Relaxed structures: Pa-3 CoS2(100) on Fm-3m Cu(100)

2 cells of CoS2(100) on 9 of Cu(100), with [01-1] along [011]; the film is strained by −2.7% and −2.7% in the plane and +3.0% along its normal. The learned potential PET-MAD placed the film on the substrate, for up to three pairs of terminations. DFT then relaxed up to 6 Å on each side of the interface, with the rest of the substrate held and the rest of the film rigid, and the same atoms of each slab alone.

The interface (20 Co, 63 Cu and 40 S atoms), relaxed in r2SCAN+rVV10:
123
Lattice="7.5718 0 0 0 7.5718 0 0 0 38.4" pbc="T T F"
Cu 0 2.523 6.685
Cu 2.524 2.523 6.685
Cu 5.048 2.523 6.685
Cu 0 5.047 6.685
Cu 2.524 5.047 6.685
Cu 5.048 5.047 6.685
Cu 0 7.57 6.685
Cu 2.524 7.57 6.685
Cu 5.048 7.57 6.685
Cu 1.261 1.261 8.403
Cu 3.785 1.261 8.403
Cu 6.309 1.261 8.403
Cu 1.261 3.784 8.403
Cu 3.785 3.784 8.403
Cu 6.309 3.784 8.403
Cu 1.261 6.308 8.403
Cu 3.785 6.308 8.403
Cu 6.309 6.308 8.403
Cu 0.001 0.001 10.181
Cu 2.525 0.001 10.181
Cu 5.048 0.001 10.181
Cu 0.001 2.525 10.181
Cu 2.525 2.525 10.181
Cu 5.048 2.525 10.181
Cu 0.001 5.049 10.181
Cu 2.525 5.049 10.181
Cu 5.048 5.049 10.181
Cu 1.262 1.262 11.934
Cu 3.786 1.262 11.934
Cu 6.31 1.262 11.934
Cu 1.262 3.786 11.934
Cu 3.786 3.786 11.934
Cu 6.31 3.786 11.934
Cu 1.262 6.31 11.934
Cu 3.786 6.31 11.934
Cu 6.31 6.31 11.934
Cu 2.527 0.001 13.705
Cu 2.531 2.532 13.715
Cu 5.047 2.528 13.716
Cu 7.556 2.522 13.703
Cu 5.042 5.037 13.715
Cu 7.558 5.044 13.707
Cu 2.529 5.055 13.709
Cu 0.001 7.569 13.7
Cu 5.049 7.564 13.715
Cu 1.236 3.8 15.441
Cu 6.314 1.242 15.489
Cu 1.249 1.264 15.464
Cu 3.79 1.254 15.468
Cu 3.775 3.807 15.504
Cu 6.296 3.758 15.512
Cu 1.267 6.325 15.477
Cu 3.783 6.313 15.5
Cu 6.316 6.294 15.47
Cu 2.483 2.589 17.144
Cu 0.023 0.007 17.245
Cu 2.544 0.033 17.249
Cu 7.551 5.015 17.201
Cu 5.082 7.525 17.247
Cu 5.021 2.506 17.25
Cu 7.537 2.497 17.288
Cu 5.02 4.992 17.268
Cu 2.513 5.101 17.284
S 4.719 1.375 19.189
S 0.971 5.115 19.205
S 5.593 6.036 19.196
S 1.923 2.284 19.251
Co 6.593 0.375 19.768
Co 6.621 4.19 19.848
Co 2.839 0.413 19.865
Co 2.814 4.171 19.93
S 0.019 2.267 20.304
S 0.933 6.982 20.294
S 3.817 6.083 20.419
S 4.729 3.189 20.459
S 5.755 0.389 22.009
S 2.822 1.246 22.028
S 1.959 4.174 22.045
S 6.621 5.039 22.024
Co 0.924 2.279 22.626
Co 4.717 2.297 22.629
Co 0.933 6.077 22.616
Co 4.71 6.074 22.629
S 7.469 0.384 23.222
S 6.621 3.32 23.239
S 2.826 7.103 23.249
S 3.682 4.173 23.262
S 4.733 1.439 24.836
S 1.777 2.27 24.836
S 0.947 5.225 24.836
S 5.563 6.056 24.836
Co 2.84 0.377 25.458
Co 6.626 0.377 25.458
Co 2.84 4.163 25.458
Co 6.626 4.163 25.458
S 0.116 2.27 26.08
S 4.733 3.1 26.08
S 3.902 6.056 26.08
S 0.947 6.886 26.08
S 5.795 0.377 27.671
S 2.84 1.207 27.671
S 2.009 4.163 27.671
S 6.626 4.993 27.671
Co 0.947 2.27 28.293
Co 4.733 2.27 28.293
Co 0.947 6.056 28.293
Co 4.733 6.056 28.293
S 7.456 0.377 28.915
S 6.626 3.332 28.915
S 3.67 4.163 28.915
S 2.84 7.118 28.915
S 4.733 1.439 30.506
S 1.777 2.27 30.506
S 0.947 5.225 30.506
S 5.563 6.056 30.506
Co 2.84 0.377 31.128
Co 6.626 0.377 31.128
Co 2.84 4.163 31.128
Co 6.626 4.163 31.128
S 0.116 2.27 31.749
S 4.733 3.1 31.749
S 3.902 6.056 31.749
S 0.947 6.886 31.749

The strained slab of Pa-3 CoS2(100) alone (20 Co and 40 S atoms), relaxed in r2SCAN+rVV10:
60
Lattice="7.5718 0 0 0 7.5718 0 0 0 25.6" pbc="T T F"
S 4.734 1.393 6.472
S 1.811 2.256 6.471
S 0.948 5.179 6.472
S 5.597 6.042 6.471
Co 2.825 0.438 7.21
Co 6.552 0.379 7.21
Co 2.766 4.165 7.21
Co 6.61 4.224 7.21
S 0.058 2.29 7.65
S 3.844 6.076 7.65
S 4.699 3.146 7.65
S 0.914 6.932 7.65
S 5.741 0.391 9.374
S 2.814 1.249 9.374
S 1.955 4.177 9.374
S 6.599 5.035 9.374
Co 0.914 2.284 9.957
Co 4.707 2.29 9.956
Co 0.921 6.076 9.956
Co 4.7 6.069 9.957
S 7.461 0.389 10.58
S 6.601 3.315 10.581
S 3.675 4.175 10.58
S 2.815 7.101 10.581
S 4.714 1.446 12.178
S 1.759 2.276 12.178
S 0.928 5.232 12.178
S 5.544 6.062 12.178
Co 2.821 0.383 12.8
Co 6.607 0.383 12.8
Co 2.821 4.169 12.8
Co 6.607 4.169 12.8
S 0.098 2.276 13.422
S 4.714 3.107 13.422
S 3.884 6.062 13.422
S 0.928 6.893 13.422
S 5.777 0.383 15.013
S 2.821 1.214 15.013
S 1.991 4.169 15.013
S 6.607 5 15.013
Co 0.928 2.276 15.635
Co 4.714 2.276 15.635
Co 0.928 6.062 15.635
Co 4.714 6.062 15.635
S 7.437 0.383 16.257
S 6.607 3.339 16.257
S 3.651 4.169 16.257
S 2.821 7.125 16.257
S 4.714 1.446 17.848
S 1.759 2.276 17.848
S 0.928 5.232 17.848
S 5.544 6.062 17.848
Co 2.821 0.383 18.47
Co 6.607 0.383 18.47
Co 2.821 4.169 18.47
Co 6.607 4.169 18.47
S 0.098 2.276 19.091
S 4.714 3.107 19.091
S 3.884 6.062 19.091
S 0.928 6.893 19.091
